Relaxed structures: MgBi2Te4

One point defect at a time was put into MgBi2Te4: Bi vacancy; Te-on-Bi antisite. The perfect cell has 28 atoms. Its lattice was held, and the atoms relaxed.

MgBi2Te4 (R-3m), relaxed in rVV10:
{"group": "R-3m", "cell": {"a": 4.433, "c": 41.516}, "sites": [["Bi", "6c", 0, 0, 0.424], ["Mg", "3a", 0, 0, 0], ["Te", "6c", 0, 0, 0.1328], ["Te", "6c", 0, 0, 0.2944]]}

A neutral Bi vacancy in MgBi2Te4 (R-3m), 28-atom cell, spin-polarized, relaxed in r2SCAN+D3(BJ):
{"group": "R3m", "cell": {"a": 8.686, "c": 41.693}, "sites": [["Bi", "3a", 0, 0, 0.0786], ["Bi", "9b", 0.0013, 0.5007, 0.076], ["Bi", "9b", 0.0026, 0.5013, 0.9236], ["Mg", "3a", 0, 0, 0.5044], ["Mg", "9b", 0.0055, 0.5027, 0.5021], ["Te", "3a", 0, 0, 0.2051], ["Te", "3a", 0, 0, 0.3652], ["Te", "3a", 0, 0, 0.6309], ["Te", "3a", 0, 0, 0.7924], ["Te", "9b", 0.001, 0.5005, 0.2047], ["Te", "9b", 0.001, 0.5005, 0.6312], ["Te", "9b", 0.0023, 0.5012, 0.7937], ["Te", "9b", 0.1671, 0.3342, 0.7017]]}

A neutral Bi vacancy in MgBi2Te4 (R-3m), 28-atom cell, spin-polarized, relaxed in rVV10 (doubtful):
{"group": "R3m", "cell": {"a": 8.867, "c": 41.516}, "sites": [["Bi", "3a", 0, 0, 0.0772], ["Bi", "9b", 0.0028, 0.5014, 0.0742], ["Bi", "9b", 0.0033, 0.5016, 0.9261], ["Mg", "3a", 0, 0, 0.505], ["Mg", "9b", 0.0039, 0.502, 0.5028], ["Te", "3a", 0, 0, 0.2059], ["Te", "3a", 0, 0, 0.3611], ["Te", "3a", 0, 0, 0.6337], ["Te", "3a", 0, 0, 0.7914], ["Te", "9b", 0.001, 0.5005, 0.2048], ["Te", "9b", 0.0028, 0.5014, 0.7934], ["Te", "9b", 0.0097, 0.5048, 0.6331], ["Te", "9b", 0.1669, 0.3339, 0.6994]]}

A neutral Te-on-Bi antisite in MgBi2Te4 (R-3m), 28-atom cell, relaxed in r2SCAN+D3(BJ):
{"group": "R3m", "cell": {"a": 8.686, "c": 41.693}, "sites": [["Bi", "3a", 0, 0, 0.0778], ["Bi", "9b", 0.1672, 0.3343, 0.4105], ["Bi", "9b", 0.1692, 0.3385, 0.2525], ["Mg", "3a", 0, 0, 0.502], ["Mg", "9b", 0.0004, 0.5002, 0.4992], ["Te", "3a", 0, 0, 0.2039], ["Te", "3a", 0, 0, 0.3696], ["Te", "3a", 0, 0, 0.6283], ["Te", "3a", 0, 0, 0.7947], ["Te", "3a", 0, 0, 0.9373], ["Te", "9b", 0.1667, 0.3334, 0.7027], ["Te", "9b", 0.1669, 0.3337, 0.1277], ["Te", "9b", 0.1673, 0.3345, 0.5385], ["Te", "9b", 0.1787, 0.3574, 0.9644]]}

A neutral Te-on-Bi antisite in MgBi2Te4 (R-3m), 28-atom cell, relaxed in rVV10:
{"group": "R3m", "cell": {"a": 8.867, "c": 41.516}, "sites": [["Bi", "3a", 0, 0, 0.0763], ["Bi", "9b", 0.0003, 0.5001, 0.0756], ["Bi", "9b", 0.1678, 0.3357, 0.2559], ["Mg", "3a", 0, 0, 0.5014], ["Mg", "9b", 0.0003, 0.5001, 0.4995], ["Te", "3a", 0, 0, 0.2052], ["Te", "3a", 0, 0, 0.3657], ["Te", "3a", 0, 0, 0.632], ["Te", "3a", 0, 0, 0.7941], ["Te", "3a", 0, 0, 0.9297], ["Te", "9b", 0.0002, 0.5001, 0.3672], ["Te", "9b", 0.167, 0.334, 0.1277], ["Te", "9b", 0.1676, 0.3352, 0.5397], ["Te", "9b", 0.1709, 0.3418, 0.9662]]}
